Relaxed structures from a DFT study of Sn at the Σ3 (111)[1-10] symmetric tilt grain boundary in bcc Mo

They can include metastable forms and reference structures, such as a clean host or a free molecule. Learned potentials proposed many of the starting structures, and made any amorphous part.

A periodic cell (127 Mo and 1 Sn atoms), relaxed in r2SCAN:
128
Lattice="12.6031 0 0 0 12.6031 0 0 0 12.6031" pbc="T T T"
Sn 0 0.001 0
Mo 3.137 0 0.001
Mo 6.301 0.001 0
Mo -0.001 3.138 0
Mo 3.161 3.162 -0.001
Mo 6.3 3.151 0
Mo 9.44 3.163 0
Mo 0 6.302 0
Mo 3.15 6.302 0
Mo 6.301 6.302 0
Mo 9.453 6.302 0
Mo 3.163 9.441 -0.001
Mo 9.441 9.442 0
Mo 0 9.466 -0.001
Mo 6.302 9.454 -0.001
Mo 1.617 1.618 1.617
Mo 4.733 1.577 1.575
Mo 7.868 1.576 1.576
Mo 10.985 1.62 1.617
Mo 1.575 4.734 1.574
Mo 4.725 4.727 1.576
Mo 7.877 4.726 1.575
Mo 11.028 4.735 1.575
Mo 1.575 7.87 1.575
Mo 4.725 7.878 1.576
Mo 7.878 7.878 1.575
Mo 11.027 7.87 1.576
Mo 1.619 10.986 1.616
Mo 4.734 11.029 1.574
Mo 7.869 11.028 1.575
Mo 10.985 10.986 1.618
Mo 0 0.001 3.137
Mo 6.301 0.001 3.149
Mo 6.301 3.151 3.15
Mo 0 6.303 3.149
Mo 3.15 6.303 3.149
Mo 9.454 6.303 3.15
Mo 6.301 9.454 3.149
Mo 3.162 0.001 3.163
Mo 9.44 0.001 3.162
Mo 0 3.163 3.161
Mo 3.153 3.155 3.153
Mo 9.448 3.156 3.155
Mo 6.301 6.303 3.155
Mo 0 9.442 3.161
Mo 3.154 9.45 3.153
Mo 9.449 9.451 3.154
Mo 1.575 1.576 4.733
Mo 4.725 1.577 4.725
Mo 7.877 1.577 4.725
Mo 11.027 1.577 4.733
Mo 1.575 4.726 4.725
Mo 4.728 4.73 4.728
Mo 7.873 4.729 4.728
Mo 11.027 4.727 4.725
Mo 1.576 7.879 4.725
Mo 4.728 7.875 4.728
Mo 7.875 7.876 4.728
Mo 11.028 7.878 4.725
Mo 1.575 11.028 4.734
Mo 4.725 11.027 4.725
Mo 7.877 11.029 4.725
Mo 11.028 11.028 4.734
Mo 0 0.001 6.301
Mo 3.149 0 6.302
Mo 6.301 0.001 6.301
Mo 9.454 0.001 6.301
Mo -0.001 3.151 6.301
Mo 3.149 3.15 6.301
Mo 6.301 3.157 6.301
Mo 9.453 3.151 6.302
Mo 0 6.302 6.301
Mo 3.156 6.302 6.301
Mo 6.301 6.302 6.301
Mo 9.446 6.302 6.302
Mo 6.302 9.447 6.301
Mo 0 9.454 6.301
Mo 3.15 9.454 6.301
Mo 9.453 9.454 6.301
Mo 1.575 1.576 7.868
Mo 4.725 1.575 7.877
Mo 7.877 1.577 7.877
Mo 11.027 1.576 7.869
Mo 1.575 4.726 7.878
Mo 4.728 4.728 7.875
Mo 7.874 4.729 7.874
Mo 11.026 4.726 7.877
Mo 1.576 7.877 7.877
Mo 4.729 7.875 7.874
Mo 7.875 7.874 7.874
Mo 11.027 7.878 7.878
Mo 1.575 11.027 7.869
Mo 4.725 11.027 7.877
Mo 7.878 11.027 7.877
Mo 11.028 11.028 7.87
Mo 3.162 0 9.441
Mo 9.44 0.001 9.44
Mo -0.001 3.162 9.441
Mo 3.153 3.153 9.449
Mo 9.449 3.154 9.449
Mo 6.301 6.302 9.447
Mo 0 9.441 9.441
Mo 3.154 9.448 9.448
Mo 9.449 9.449 9.449
Mo 0 0 9.465
Mo 6.301 0 9.454
Mo 6.301 3.15 9.454
Mo -0.001 6.302 9.453
Mo 3.148 6.301 9.453
Mo 9.453 6.301 9.453
Mo 6.302 9.454 9.453
Mo 1.618 1.618 10.984
Mo 4.733 1.576 11.027
Mo 7.868 1.575 11.029
Mo 10.983 1.618 10.986
Mo 1.576 4.734 11.027
Mo 4.725 4.726 11.027
Mo 7.877 4.726 11.026
Mo 11.028 4.734 11.028
Mo 1.575 7.869 11.028
Mo 4.726 7.878 11.027
Mo 7.877 7.877 11.026
Mo 11.027 7.87 11.028
Mo 1.617 10.984 10.985
Mo 4.734 11.028 11.027
Mo 7.87 11.027 11.028
Mo 10.986 10.986 10.985
Mo 9.465 0.001 12.602

A periodic cell (128 Mo and 1 Sn atoms), relaxed in r2SCAN:
129
Lattice="12.6031 0 0 0 12.6031 0 0 0 12.6031" pbc="T T T"
Mo 6.439 0.046 0.003
Mo 9.449 0.012 0.005
Mo 12.477 0.036 0.006
Sn 2.54 0.609 0.003
Mo 6.266 3.154 0.003
Mo 9.412 3.171 0.006
Mo 12.53 3.224 0.005
Mo 3.112 3.274 0.006
Mo 3.136 6.303 0.005
Mo 6.283 6.303 0.005
Mo 9.431 6.32 0.005
Mo 12.58 6.34 0.006
Mo 3.106 9.311 0.007
Mo 6.302 9.448 0.004
Mo 9.448 9.468 0.006
Mo 12.599 9.485 0.006
Mo 4.229 11.522 0.005
Mo 4.71 1.57 1.6
Mo 7.873 1.608 1.593
Mo 10.967 1.616 1.592
Mo 4.703 4.735 1.586
Mo 7.846 4.737 1.581
Mo 1.534 4.785 1.59
Mo 10.986 4.765 1.583
Mo 4.729 7.848 1.604
Mo 1.54 7.879 1.595
Mo 7.876 7.875 1.572
Mo 11.016 7.906 1.58
Mo 1.581 11.043 1.6
Mo 7.903 11.024 1.602
Mo 11.017 11.05 1.587
Mo 1.359 1.793 1.858
Mo 4.911 10.839 2.048
Mo 3.132 0.02 3.186
Mo 6.355 0.049 3.219
Mo 9.45 0.017 3.161
Mo 12.556 0.013 3.188
Mo 3.136 3.197 3.187
Mo 6.27 3.158 3.155
Mo 9.414 3.174 3.16
Mo 12.516 3.237 3.221
Mo 3.132 6.303 3.161
Mo 6.287 6.28 3.158
Mo 9.435 6.317 3.156
Mo 12.577 6.338 3.16
Mo 6.403 9.348 3.249
Mo 3.098 9.399 3.221
Mo 9.47 9.466 3.159
Mo 12.593 9.482 3.156
Mo 4.701 1.588 4.743
Mo 7.86 1.599 4.737
Mo 10.993 1.599 4.746
Mo 4.706 4.73 4.73
Mo 7.854 4.735 4.735
Mo 1.55 4.759 4.745
Mo 10.991 4.761 4.739
Mo 1.55 7.891 4.738
Mo 7.893 7.859 4.747
Mo 11.018 7.897 4.733
Mo 1.56 11.05 4.743
Mo 11.022 11.046 4.731
Mo 1.546 1.603 4.772
Mo 4.715 7.863 4.753
Mo 4.713 11.038 4.81
Mo 7.887 11.037 4.754
Mo 3.129 0.018 6.306
Mo 6.3 0.019 6.306
Mo 9.439 0.015 6.306
Mo 12.581 0.021 6.307
Mo 3.127 3.169 6.307
Mo 6.276 3.162 6.306
Mo 9.418 3.166 6.308
Mo 12.569 3.183 6.308
Mo 3.132 6.31 6.307
Mo 6.29 6.292 6.307
Mo 9.441 6.31 6.307
Mo 12.586 6.332 6.307
Mo 6.308 9.443 6.305
Mo 3.127 9.45 6.308
Mo 9.46 9.46 6.306
Mo 12.589 9.475 6.307
Mo 1.546 1.602 7.842
Mo 4.714 11.037 7.804
Mo 4.7 1.588 7.871
Mo 7.861 1.598 7.876
Mo 10.993 1.597 7.868
Mo 4.705 4.73 7.883
Mo 7.853 4.734 7.881
Mo 1.551 4.758 7.869
Mo 10.99 4.759 7.876
Mo 1.549 7.891 7.876
Mo 4.713 7.863 7.858
Mo 7.893 7.859 7.867
Mo 11.018 7.896 7.88
Mo 7.887 11.036 7.858
Mo 11.021 11.044 7.883
Mo 1.561 11.05 7.872
Mo 3.13 0.015 9.428
Mo 6.353 0.049 9.392
Mo 12.554 0.014 9.427
Mo 3.135 3.194 9.428
Mo 12.514 3.236 9.392
Mo 6.402 9.347 9.361
Mo 3.097 9.397 9.395
Mo 9.448 0.016 9.453
Mo 6.268 3.157 9.457
Mo 9.413 3.174 9.455
Mo 3.131 6.301 9.453
Mo 6.285 6.28 9.454
Mo 9.434 6.316 9.457
Mo 12.577 6.337 9.455
Mo 9.47 9.466 9.455
Mo 12.592 9.482 9.458
Mo 4.912 10.836 10.566
Mo 1.352 1.792 10.755
Mo 4.709 1.569 11.014
Mo 7.872 1.607 11.018
Mo 10.966 1.615 11.024
Mo 4.702 4.734 11.027
Mo 7.846 4.735 11.034
Mo 1.533 4.784 11.023
Mo 10.987 4.765 11.033
Mo 4.726 7.847 11.009
Mo 1.539 7.879 11.02
Mo 7.875 7.874 11.041
Mo 11.014 7.905 11.033
Mo 1.579 11.041 11.014
Mo 7.903 11.024 11.009
Mo 11.016 11.05 11.029

A periodic cell (119 Mo and 1 Sn atoms), relaxed in r2SCAN with the first 20 atoms held:
120
Lattice="8.9117 0 0 4.4559 7.7178 0 0 0 27.8113" pbc="T T T"
Mo 3.343 1.931 0.007
Mo 7.799 1.931 0.007
Mo 5.571 5.79 0.007
Mo 10.027 5.79 0.007
Mo 1.059 0.777 1.217
Mo 5.514 0.777 1.217
Mo 3.287 4.636 1.217
Mo 7.742 4.636 1.217
Mo 5.517 3.34 1.918
Mo 9.973 3.34 1.918
Mo 7.745 7.199 1.918
Mo 12.201 7.199 1.918
Mo 5.622 3.091 25.906
Mo 10.078 3.091 25.906
Mo 7.85 6.95 25.906
Mo 12.306 6.95 25.906
Mo 1.17 0.511 26.603
Mo 5.626 0.511 26.603
Mo 3.398 4.37 26.603
Mo 7.854 4.37 26.603
Mo 3.286 2.059 2.854
Mo 7.742 2.059 2.852
Mo 5.514 5.919 2.854
Mo 9.97 5.919 2.853
Mo 1.063 0.763 3.785
Mo 5.519 0.762 3.785
Mo 3.291 4.624 3.785
Mo 7.747 4.622 3.786
Mo 5.517 3.34 4.669
Mo 9.972 3.34 4.669
Mo 7.745 7.197 4.67
Mo 12.2 7.199 4.671
Mo 3.289 2.049 5.571
Mo 7.745 2.047 5.573
Mo 5.515 5.907 5.572
Mo 9.975 5.907 5.573
Mo 1.066 0.761 6.491
Mo 5.516 0.761 6.492
Mo 3.291 4.615 6.491
Mo 7.746 4.617 6.491
Mo 5.521 3.33 7.397
Mo 9.976 3.33 7.398
Mo 7.748 7.188 7.395
Mo 12.204 7.188 7.403
Mo 3.293 2.041 8.31
Mo 7.75 2.039 8.311
Mo 5.517 5.903 8.31
Mo 9.98 5.902 8.31
Mo 1.067 0.753 9.223
Mo 5.52 0.752 9.225
Mo 3.293 4.607 9.219
Mo 7.75 4.608 9.217
Mo 5.538 3.322 10.097
Mo 9.968 3.322 10.099
Mo 7.754 7.159 10.092
Mo 12.205 7.182 10.115
Mo 3.296 2.031 11.026
Mo 7.752 2.027 11.043
Mo 5.513 5.896 11.029
Mo 9.988 5.894 11.034
Mo 3.299 4.61 11.946
Mo 1.068 0.734 11.958
Mo 5.526 0.736 11.972
Mo 7.761 4.581 11.965
Mo 7.748 7.093 12.644
Mo 5.563 3.347 12.671
Mo 9.959 3.332 12.687
Mo 12.21 7.168 12.69
Sn 3.343 1.929 13.912
Mo 7.796 1.893 13.912
Mo 5.54 5.804 13.913
Mo 10.052 5.802 13.912
Mo 7.846 6.943 15.132
Mo 12.294 6.974 15.131
Mo 5.664 3.132 15.158
Mo 10 3.146 15.176
Mo 3.383 4.402 15.849
Mo 1.149 0.542 15.865
Mo 5.623 0.538 15.876
Mo 7.832 4.416 15.858
Mo 3.386 1.823 16.797
Mo 7.842 1.811 16.794
Mo 5.609 5.686 16.781
Mo 10.078 5.687 16.787
Mo 5.626 3.12 17.728
Mo 10.056 3.12 17.73
Mo 7.841 6.957 17.723
Mo 12.302 6.963 17.706
Mo 1.163 0.532 18.6
Mo 5.616 0.532 18.602
Mo 3.39 4.388 18.6
Mo 7.844 4.391 18.606
Mo 3.39 1.817 19.513
Mo 7.846 1.813 19.513
Mo 5.616 5.678 19.512
Mo 10.077 5.679 19.512
Mo 5.62 3.099 20.426
Mo 10.074 3.099 20.427
Mo 7.847 6.958 20.425
Mo 12.303 6.958 20.419
Mo 1.167 0.525 21.331
Mo 5.618 0.525 21.332
Mo 3.393 4.379 21.329
Mo 7.849 4.383 21.331
Mo 7.85 1.803 22.25
Mo 5.622 5.663 22.248
Mo 10.079 5.664 22.249
Mo 3.394 1.803 22.251
Mo 5.623 3.089 23.153
Mo 10.079 3.089 23.153
Mo 7.851 6.947 23.153
Mo 12.308 6.947 23.151
Mo 1.165 0.521 24.038
Mo 5.623 0.521 24.038
Mo 3.394 4.381 24.037
Mo 7.85 4.381 24.036
Mo 3.397 1.796 24.968
Mo 7.853 1.795 24.969
Mo 5.625 5.656 24.97
Mo 10.082 5.656 24.969

A periodic cell (119 Mo and 1 Sn atoms), relaxed in r2SCAN with the first 20 atoms held:
120
Lattice="8.9117 0 0 4.4559 7.7178 0 0 0 27.8113" pbc="T T T"
Mo 3.343 1.931 0.007
Mo 7.799 1.931 0.007
Mo 5.571 5.79 0.007
Mo 10.027 5.79 0.007
Mo 1.059 0.777 1.217
Mo 5.514 0.777 1.217
Mo 3.287 4.636 1.217
Mo 7.742 4.636 1.217
Mo 5.517 3.34 1.918
Mo 9.973 3.34 1.918
Mo 7.745 7.199 1.918
Mo 12.201 7.199 1.918
Mo 5.622 3.091 25.906
Mo 10.078 3.091 25.906
Mo 7.85 6.95 25.906
Mo 12.306 6.95 25.906
Mo 1.17 0.511 26.603
Mo 5.626 0.511 26.603
Mo 3.398 4.37 26.603
Mo 7.854 4.37 26.603
Mo 3.287 2.061 2.854
Mo 7.742 2.06 2.854
Mo 5.514 5.919 2.854
Mo 9.97 5.919 2.853
Mo 1.064 0.764 3.788
Mo 5.519 0.763 3.787
Mo 3.291 4.624 3.788
Mo 7.748 4.624 3.787
Mo 5.517 3.341 4.673
Mo 9.973 3.343 4.671
Mo 7.746 7.199 4.671
Mo 12.2 7.199 4.671
Mo 3.291 2.05 5.574
Mo 7.745 2.05 5.573
Mo 5.518 5.908 5.574
Mo 9.974 5.909 5.578
Mo 1.063 0.762 6.49
Mo 5.52 0.762 6.494
Mo 3.292 4.619 6.494
Mo 7.747 4.619 6.494
Mo 5.521 3.332 7.402
Mo 9.977 3.328 7.399
Mo 7.746 7.193 7.399
Mo 12.207 7.193 7.4
Mo 3.296 2.046 8.316
Mo 7.747 2.046 8.316
Mo 5.521 5.901 8.316
Mo 9.978 5.903 8.315
Mo 5.522 0.746 9.224
Mo 1.067 0.753 9.228
Mo 3.288 4.617 9.226
Mo 7.757 4.618 9.225
Mo 5.525 3.319 10.111
Mo 9.981 3.328 10.101
Mo 7.76 7.174 10.103
Mo 12.201 7.174 10.103
Mo 3.304 2.04 11.037
Mo 7.745 2.04 11.034
Mo 5.524 5.886 11.038
Mo 9.982 5.895 11.085
Mo 1.073 0.738 11.91
Mo 5.528 0.737 11.983
Mo 3.295 4.601 11.984
Mo 7.762 4.601 11.981
Mo 5.529 3.313 12.67
Mo 9.981 3.267 12.661
Mo 7.729 7.188 12.668
Mo 12.244 7.193 12.666
Mo 3.353 1.935 13.916
Mo 7.784 1.936 13.913
Mo 5.569 5.769 13.909
Mo 10.033 5.771 13.964
Mo 5.61 3.111 15.096
Mo 10.069 3.249 15.107
Mo 7.946 6.91 15.101
Mo 12.186 6.908 15.102
Sn 1.152 0.553 15.534
Mo 5.61 0.552 15.876
Mo 3.391 4.401 15.88
Mo 7.831 4.402 15.877
Mo 3.42 1.843 16.785
Mo 7.809 1.843 16.78
Mo 5.614 5.641 16.788
Mo 10.071 5.682 16.81
Mo 5.615 3.112 17.721
Mo 10.07 3.085 17.707
Mo 7.825 6.979 17.715
Mo 12.318 6.981 17.713
Mo 1.162 0.53 18.619
Mo 5.618 0.526 18.608
Mo 3.385 4.393 18.611
Mo 7.851 4.393 18.609
Mo 3.4 1.822 19.508
Mo 7.837 1.822 19.506
Mo 5.619 5.665 19.509
Mo 10.075 5.674 19.487
Mo 5.62 3.099 20.421
Mo 10.075 3.102 20.424
Mo 7.851 6.956 20.425
Mo 12.3 6.956 20.425
Mo 1.165 0.523 21.31
Mo 5.621 0.517 21.328
Mo 3.387 4.385 21.329
Mo 7.854 4.385 21.329
Mo 3.395 1.804 22.243
Mo 7.85 1.804 22.243
Mo 5.622 5.663 22.245
Mo 10.078 5.663 22.248
Mo 5.623 3.089 23.149
Mo 10.079 3.082 23.145
Mo 7.847 6.951 23.145
Mo 12.312 6.951 23.145
Mo 1.166 0.522 24.041
Mo 5.622 0.522 24.037
Mo 3.394 4.381 24.037
Mo 7.851 4.38 24.037
Mo 3.399 1.797 24.968
Mo 7.853 1.797 24.968
Mo 5.625 5.654 24.968
Mo 10.082 5.655 24.962

A periodic cell (119 Mo and 1 Sn atoms), relaxed in r2SCAN with the first 20 atoms held:
120
Lattice="8.9117 0 0 4.4559 7.7178 0 0 0 27.8113" pbc="T T T"
Mo 3.343 1.931 0.007
Mo 7.799 1.931 0.007
Mo 5.571 5.79 0.007
Mo 10.027 5.79 0.007
Mo 1.059 0.777 1.217
Mo 5.514 0.777 1.217
Mo 3.287 4.636 1.217
Mo 7.742 4.636 1.217
Mo 5.517 3.34 1.918
Mo 9.973 3.34 1.918
Mo 7.745 7.199 1.918
Mo 12.201 7.199 1.918
Mo 5.622 3.091 25.906
Mo 10.078 3.091 25.906
Mo 7.85 6.95 25.906
Mo 12.306 6.95 25.906
Mo 1.17 0.511 26.603
Mo 5.626 0.511 26.603
Mo 3.398 4.37 26.603
Mo 7.854 4.37 26.603
Mo 3.287 2.061 2.855
Mo 7.74 2.061 2.854
Mo 5.514 5.919 2.854
Mo 9.969 5.92 2.861
Mo 1.062 0.765 3.782
Mo 5.518 0.765 3.785
Mo 3.289 4.625 3.786
Mo 7.746 4.625 3.786
Mo 5.516 3.343 4.674
Mo 9.971 3.337 4.676
Mo 7.738 7.205 4.678
Mo 12.204 7.205 4.677
Mo 3.288 2.052 5.579
Mo 7.743 2.051 5.579
Mo 5.515 5.911 5.578
Mo 9.972 5.91 5.574
Mo 1.06 0.764 6.512
Mo 5.517 0.757 6.493
Mo 3.283 4.625 6.495
Mo 7.75 4.625 6.494
Mo 5.517 3.334 7.402
Mo 9.973 3.338 7.398
Mo 7.748 7.191 7.398
Mo 12.198 7.19 7.399
Mo 3.3 2.051 8.315
Mo 7.736 2.051 8.313
Mo 5.518 5.895 8.316
Mo 9.973 5.908 8.336
Mo 5.518 0.749 9.213
Mo 1.062 0.755 9.205
Mo 3.285 4.617 9.216
Mo 7.751 4.618 9.214
Mo 5.521 3.321 10.101
Mo 9.976 3.303 10.107
Mo 7.725 7.191 10.114
Mo 12.227 7.19 10.112
Mo 3.325 2.055 11.038
Mo 7.714 2.056 11.034
Mo 5.52 5.855 11.045
Mo 9.975 5.894 11.015
Mo 5.525 0.746 11.941
Mo 3.3 4.593 11.948
Mo 7.745 4.591 11.947
Sn 1.07 0.732 12.288
Mo 5.519 3.312 12.726
Mo 9.978 3.436 12.724
Mo 7.866 7.109 12.714
Mo 12.092 7.11 12.72
Mo 3.349 1.934 13.91
Mo 7.781 1.936 13.915
Mo 5.567 5.769 13.913
Mo 10.016 5.804 13.862
Mo 5.613 3.113 15.152
Mo 10.069 3.085 15.156
Mo 7.799 6.992 15.159
Mo 12.334 6.989 15.158
Mo 5.612 0.536 15.838
Mo 3.382 4.402 15.842
Mo 7.844 4.404 15.842
Mo 1.157 0.545 15.913
Mo 10.073 5.682 16.739
Mo 3.395 1.825 16.786
Mo 7.837 1.825 16.786
Mo 5.617 5.67 16.788
Mo 5.615 3.109 17.712
Mo 10.071 3.119 17.72
Mo 7.85 6.964 17.721
Mo 12.292 6.965 17.721
Mo 1.162 0.529 18.595
Mo 5.619 0.522 18.597
Mo 3.384 4.392 18.599
Mo 7.854 4.392 18.599
Mo 3.394 1.818 19.506
Mo 7.845 1.818 19.507
Mo 5.619 5.672 19.507
Mo 10.075 5.675 19.507
Mo 5.62 3.097 20.42
Mo 10.076 3.094 20.424
Mo 7.845 6.959 20.423
Mo 12.307 6.959 20.423
Mo 1.166 0.522 21.332
Mo 5.621 0.523 21.328
Mo 3.394 4.381 21.328
Mo 7.849 4.381 21.328
Mo 3.396 1.803 22.248
Mo 7.849 1.803 22.248
Mo 5.623 5.66 22.248
Mo 10.079 5.662 22.244
Mo 5.624 3.087 23.15
Mo 10.08 3.09 23.151
Mo 7.853 6.946 23.151
Mo 12.307 6.946 23.151
Mo 1.166 0.522 24.034
Mo 5.622 0.521 24.036
Mo 3.393 4.381 24.035
Mo 7.851 4.381 24.035
Mo 3.398 1.796 24.968
Mo 7.853 1.796 24.969
Mo 5.626 5.655 24.968
Mo 10.081 5.655 24.97

A periodic cell (119 Mo and 1 Sn atoms), relaxed in r2SCAN with the first 20 atoms held:
120
Lattice="8.9117 0 0 4.4559 7.7178 0 0 0 27.8113" pbc="T T T"
Mo 3.343 1.931 0.007
Mo 7.799 1.931 0.007
Mo 5.571 5.79 0.007
Mo 10.027 5.79 0.007
Mo 1.059 0.777 1.217
Mo 5.514 0.777 1.217
Mo 3.287 4.636 1.217
Mo 7.742 4.636 1.217
Mo 5.517 3.34 1.918
Mo 9.973 3.34 1.918
Mo 7.745 7.199 1.918
Mo 12.201 7.199 1.918
Mo 5.622 3.091 25.906
Mo 10.078 3.091 25.906
Mo 7.85 6.95 25.906
Mo 12.306 6.95 25.906
Mo 1.17 0.511 26.603
Mo 5.626 0.511 26.603
Mo 3.398 4.37 26.603
Mo 7.854 4.37 26.603
Mo 3.286 2.062 2.851
Mo 7.741 2.062 2.85
Mo 5.514 5.921 2.851
Mo 9.97 5.921 2.851
Mo 1.062 0.767 3.784
Mo 5.518 0.767 3.784
Mo 3.29 4.626 3.784
Mo 7.747 4.626 3.784
Mo 5.516 3.346 4.669
Mo 9.971 3.346 4.667
Mo 7.744 7.204 4.667
Mo 12.2 7.204 4.667
Mo 3.287 2.055 5.569
Mo 7.745 2.055 5.568
Mo 5.516 5.916 5.569
Mo 9.973 5.915 5.571
Mo 1.062 0.768 6.487
Mo 5.518 0.767 6.486
Mo 3.288 4.627 6.487
Mo 7.747 4.627 6.487
Mo 5.519 3.34 7.391
Mo 9.973 3.341 7.394
Mo 7.747 7.2 7.394
Mo 12.202 7.2 7.395
Mo 3.292 2.055 8.312
Mo 7.745 2.055 8.312
Mo 5.518 5.912 8.31
Mo 9.975 5.912 8.314
Mo 1.063 0.764 9.21
Mo 5.518 0.766 9.215
Mo 3.291 4.625 9.215
Mo 7.746 4.626 9.215
Mo 5.521 3.334 10.082
Mo 9.978 3.329 10.097
Mo 7.749 7.187 10.096
Mo 12.206 7.187 10.098
Mo 3.292 2.049 11.026
Mo 7.747 2.05 11.024
Mo 5.52 5.909 11.031
Mo 9.976 5.911 11.046
Mo 1.073 0.747 11.94
Mo 5.523 0.743 11.944
Mo 3.289 4.616 11.969
Mo 7.759 4.618 11.96
Mo 5.521 3.333 12.642
Mo 9.975 3.31 12.675
Mo 7.741 7.197 12.693
Mo 12.218 7.202 12.687
Mo 7.831 1.915 13.836
Mo 3.313 1.921 13.851
Mo 5.567 5.817 13.861
Mo 10.027 5.783 13.911
Mo 10.076 3.122 15.116
Mo 7.867 6.943 15.131
Mo 12.283 6.943 15.126
Sn 5.61 3.107 15.185
Mo 1.162 0.535 15.791
Mo 5.622 0.445 15.898
Mo 3.313 4.43 15.889
Mo 7.92 4.423 15.891
Mo 3.402 1.813 16.758
Mo 7.84 1.815 16.752
Mo 5.621 5.662 16.763
Mo 10.076 5.668 16.815
Mo 10.076 3.074 17.721
Mo 7.823 6.971 17.724
Mo 12.328 6.972 17.724
Mo 5.621 3.097 17.842
Mo 1.166 0.525 18.572
Mo 5.623 0.509 18.615
Mo 3.382 4.385 18.614
Mo 7.862 4.384 18.616
Mo 3.387 1.804 19.52
Mo 7.857 1.805 19.519
Mo 5.622 5.676 19.519
Mo 10.078 5.667 19.508
Mo 5.622 3.092 20.449
Mo 10.079 3.086 20.425
Mo 7.843 6.955 20.424
Mo 12.313 6.954 20.424
Mo 1.167 0.517 21.336
Mo 5.624 0.517 21.339
Mo 3.394 4.378 21.339
Mo 7.853 4.377 21.339
Mo 10.08 5.659 22.249
Mo 3.399 1.801 22.251
Mo 7.85 1.801 22.25
Mo 5.624 5.656 22.252
Mo 5.625 3.085 23.167
Mo 10.081 3.084 23.157
Mo 7.852 6.945 23.157
Mo 12.31 6.945 23.157
Mo 1.167 0.519 24.037
Mo 5.623 0.517 24.038
Mo 3.393 4.38 24.039
Mo 7.852 4.379 24.039
Mo 3.397 1.793 24.977
Mo 7.856 1.793 24.977
Mo 5.627 5.656 24.976
Mo 10.081 5.653 24.973

A periodic cell (119 Mo and 1 Sn atoms), relaxed in r2SCAN with the first 20 atoms held:
120
Lattice="8.9117 0 0 4.4559 7.7178 0 0 0 27.8113" pbc="T T T"
Mo 3.343 1.931 0.007
Mo 7.799 1.931 0.007
Mo 5.571 5.79 0.007
Mo 10.027 5.79 0.007
Mo 1.059 0.777 1.217
Mo 5.514 0.777 1.217
Mo 3.287 4.636 1.217
Mo 7.742 4.636 1.217
Mo 5.517 3.34 1.918
Mo 9.973 3.34 1.918
Mo 7.745 7.199 1.918
Mo 12.201 7.199 1.918
Mo 5.622 3.091 25.906
Mo 10.078 3.091 25.906
Mo 7.85 6.95 25.906
Mo 12.306 6.95 25.906
Mo 1.17 0.511 26.603
Mo 5.626 0.511 26.603
Mo 3.398 4.37 26.603
Mo 7.854 4.37 26.603
Mo 3.284 2.061 2.846
Mo 7.744 2.06 2.845
Mo 5.513 5.923 2.847
Mo 9.97 5.92 2.85
Mo 1.063 0.767 3.786
Mo 5.518 0.765 3.783
Mo 3.289 4.627 3.784
Mo 7.748 4.627 3.783
Mo 5.516 3.344 4.655
Mo 9.972 3.344 4.665
Mo 7.742 7.204 4.665
Mo 12.201 7.204 4.665
Mo 3.291 2.056 5.57
Mo 7.742 2.057 5.569
Mo 5.517 5.912 5.571
Mo 9.972 5.914 5.572
Mo 1.062 0.767 6.486
Mo 5.517 0.766 6.484
Mo 3.289 4.627 6.482
Mo 7.746 4.627 6.483
Mo 5.519 3.339 7.373
Mo 9.974 3.332 7.397
Mo 7.741 7.203 7.398
Mo 12.208 7.204 7.398
Mo 3.284 2.048 8.303
Mo 7.754 2.048 8.303
Mo 5.519 5.919 8.302
Mo 9.975 5.912 8.314
Mo 5.519 0.751 9.21
Mo 3.281 4.63 9.206
Mo 7.756 4.63 9.208
Mo 1.064 0.762 9.251
Mo 5.521 3.333 9.981
Mo 9.977 3.303 10.098
Mo 7.726 7.202 10.1
Mo 12.229 7.203 10.099
Mo 9.976 5.903 11.006
Mo 3.3 2.052 11.064
Mo 7.743 2.051 11.06
Mo 5.52 5.896 11.071
Mo 5.521 0.664 11.932
Mo 3.228 4.656 11.923
Mo 7.819 4.659 11.93
Mo 1.069 0.75 12.032
Sn 5.525 3.314 12.638
Mo 9.978 3.354 12.689
Mo 7.772 7.175 12.702
Mo 12.183 7.175 12.698
Mo 10.024 5.792 13.912
Mo 3.324 1.907 13.971
Mo 7.82 1.909 13.963
Mo 5.574 5.822 13.993
Mo 10.077 3.087 15.128
Mo 7.825 6.963 15.143
Mo 12.322 6.96 15.138
Mo 5.62 3.094 15.181
Mo 1.159 0.54 15.884
Mo 5.617 0.522 15.851
Mo 3.378 4.393 15.878
Mo 7.855 4.392 15.867
Mo 3.392 1.808 16.795
Mo 7.85 1.808 16.793
Mo 5.62 5.666 16.799
Mo 10.077 5.667 16.776
Mo 5.619 3.097 17.741
Mo 10.074 3.1 17.728
Mo 7.847 6.96 17.725
Mo 12.302 6.961 17.726
Mo 1.166 0.521 18.613
Mo 5.623 0.519 18.608
Mo 3.393 4.378 18.608
Mo 7.851 4.378 18.607
Mo 3.395 1.808 19.511
Mo 7.848 1.808 19.511
Mo 5.622 5.666 19.511
Mo 10.078 5.668 19.509
Mo 5.622 3.092 20.431
Mo 10.079 3.092 20.428
Mo 7.85 6.949 20.427
Mo 12.306 6.949 20.428
Mo 1.167 0.517 21.336
Mo 5.623 0.515 21.335
Mo 3.394 4.376 21.336
Mo 7.852 4.376 21.335
Mo 3.395 1.797 22.253
Mo 7.853 1.797 22.253
Mo 5.624 5.659 22.253
Mo 10.08 5.657 22.252
Mo 5.625 3.084 23.154
Mo 10.081 3.084 23.157
Mo 7.853 6.943 23.155
Mo 12.309 6.943 23.156
Mo 1.167 0.519 24.038
Mo 5.623 0.518 24.039
Mo 3.395 4.378 24.038
Mo 7.851 4.377 24.039
Mo 3.398 1.794 24.972
Mo 7.854 1.794 24.972
Mo 5.626 5.653 24.972
Mo 10.081 5.654 24.972
